Relaxed point defects in MgCd3S4 (Pmn21)

Each is one defect in a periodic cell, named by the atoms that it adds and removes. Nearby atoms may have rearranged, and its site needn't be the most stable one. Unless it was free, the lattice is the bulk crystal's, which may come from another functional.

One Cd vacancy (Cd23Mg8S32), relaxed in r2SCAN+rVV10:
63
Lattice="8.215 7.1112 -6.6741 16.43 0 -13.3482 -16.43 -14.2225 0" pbc="T T T"
S 18.532 2.469 -17.654
S 10.35 -4.763 -17.648
S 12.33 -1.108 -17.474
S 20.525 5.997 -17.463
Cd 8.373 -5.903 -16.753
Cd 10.282 -2.462 -16.772
Cd 16.602 1.165 -16.719
Cd 18.476 4.77 -16.532
S 17.411 1.012 -14.26
S 4.163 -5.96 -14.204
S 8.197 -5.954 -14.196
S 10.206 -2.242 -14.211
S 12.386 1.187 -14.241
S 1.979 -9.607 -14.075
Cd 10.256 -4.664 -13.503
Mg 0.078 -8.367 -13.348
Cd 3.975 -8.367 -13.349
Cd 6.172 -4.718 -13.297
Mg 8.196 -1.188 -13.323
Cd 12.321 -1.204 -13.307
Cd 14.048 2.664 -13.145
S -0.011 -8.318 -10.9
S 8.227 -1.185 -10.898
S 4.102 -1.108 -10.842
S 10.327 2.285 -10.842
S 12.312 5.979 -10.822
S -2.081 -11.885 -10.729
S 2.109 -4.784 -10.742
S 6.2 -4.811 -10.736
Cd -0.04 -5.949 -10.058
Cd 6.159 -2.366 -10.075
Mg -4.103 -13.052 -9.964
Cd -2.048 -9.45 -9.951
Mg 4.147 -5.928 -10.022
Cd 2.055 -2.348 -10.014
Cd 10.268 4.693 -10.047
Cd 8.236 1.149 -9.928
S -5.115 -6.037 -7.631
S 4.137 1.263 -7.611
S -6.211 -9.701 -7.52
S -0.05 -5.994 -7.489
S 2.003 -2.343 -7.463
S 6.204 -2.265 -7.516
S -2.077 -9.388 -7.411
S 8.161 1.084 -7.401
Mg -8.013 -8.333 -6.71
Cd -4.279 -8.3 -6.713
Cd 2.057 -4.777 -6.713
Mg 0.009 -1.126 -6.699
Cd 4.087 -1.082 -6.693
Cd -6.146 -12.036 -6.604
Cd 6.156 2.419 -6.594
Cd -1.7 -4.462 -6.455
S -8.212 -8.309 -4.273
S 0.002 -1.223 -4.257
S -10.433 -11.927 -4.03
S -2.094 -4.76 -4.048
Cd -10.272 -9.479 -3.38
Mg -4.194 -5.887 -3.39
Mg 3.886 1.17 -3.354
Cd -2.07 -2.323 -3.273
S -10.227 -9.382 -0.825
S -1.926 -2.263 -0.737
